Relaxed structures from a DFT study of the gas-phase ligand exchange TiCl4 + Al(C2H5)3 → Ti(C2H5)Cl3 + Al(C2H5)2Cl

They can include metastable forms and fragments. Learned potentials proposed many of the starting structures.

A free molecule (2 C, 3 Cl, 5 H and 1 Ti atoms, singlet), relaxed in ωB97X-D3(BJ):
11
pbc="F F F"
Ti 0.083 0.351 1.491
C -0.634 0.135 -0.375
H -1.544 -0.479 -0.241
H -0.949 1.156 -0.659
C 0.366 -0.478 -1.352
H -0.08 -0.574 -2.357
H 1.269 0.144 -1.447
H 0.679 -1.483 -1.03
Cl -1.571 1.232 2.603
Cl 0.583 -1.678 2.113
Cl 1.799 1.674 1.256

The products' complex (1 Al, 6 C, 4 Cl, 15 H and 1 Ti atoms, singlet), relaxed in ωB97X-D3(BJ):
27
pbc="F F F"
Ti -1.795 0.882 1.076
Cl -2.002 2.989 1.649
Cl -0.921 -1.422 1.122
Cl 0.602 1.346 0.781
Cl -3.579 0.089 2.075
Al 1.094 -0.818 0.257
C 1.012 -0.952 -1.685
H 0.023 -0.608 -2.039
H 1.079 -2.013 -1.987
C 2.126 -0.139 -2.368
H 3.127 -0.484 -2.059
H 2.088 -0.207 -3.468
H 2.062 0.931 -2.108
C 2.513 -1.436 1.437
H 3.469 -1.001 1.091
H 2.628 -2.528 1.298
C 2.293 -1.113 2.922
H 2.213 -0.027 3.092
H 3.113 -1.483 3.56
H 1.36 -1.564 3.3
C -2.443 0.969 -0.818
H -2.459 -0.105 -1.082
H -1.571 1.437 -1.312
C -3.755 1.678 -1.122
H -3.707 2.738 -0.835
H -4.591 1.216 -0.577
H -3.979 1.624 -2.201

An intermediate (1 Al, 6 C, 4 Cl, 15 H and 1 Ti atoms, singlet), relaxed in ωB97X-D3(BJ):
27
pbc="F F F"
Ti -0.196 0.518 2.37
Cl -0.243 -1.006 3.953
Cl 1.046 2.054 3.337
Cl -2.209 1.385 2.545
Cl 1.959 -0.617 1.512
Al 0.488 -0.169 -0.055
C 0.908 -0.733 -1.863
H 0.339 -0.134 -2.597
H 1.971 -0.497 -2.051
C 0.664 -2.233 -2.094
H 0.954 -2.553 -3.109
H -0.399 -2.499 -1.966
H 1.239 -2.851 -1.384
C -1.131 -1.061 0.783
H -1.602 -1.267 1.753
H -0.678 -2.046 0.545
C -2.22 -0.69 -0.238
H -1.818 -0.495 -1.247
H -2.958 -1.501 -0.348
H -2.757 0.215 0.078
C 0.193 1.796 0.293
H -0.511 1.822 -0.567
H -0.311 2.453 1.014
C 1.549 2.408 -0.092
H 1.435 3.428 -0.492
H 2.211 2.454 0.783
H 2.076 1.82 -0.864
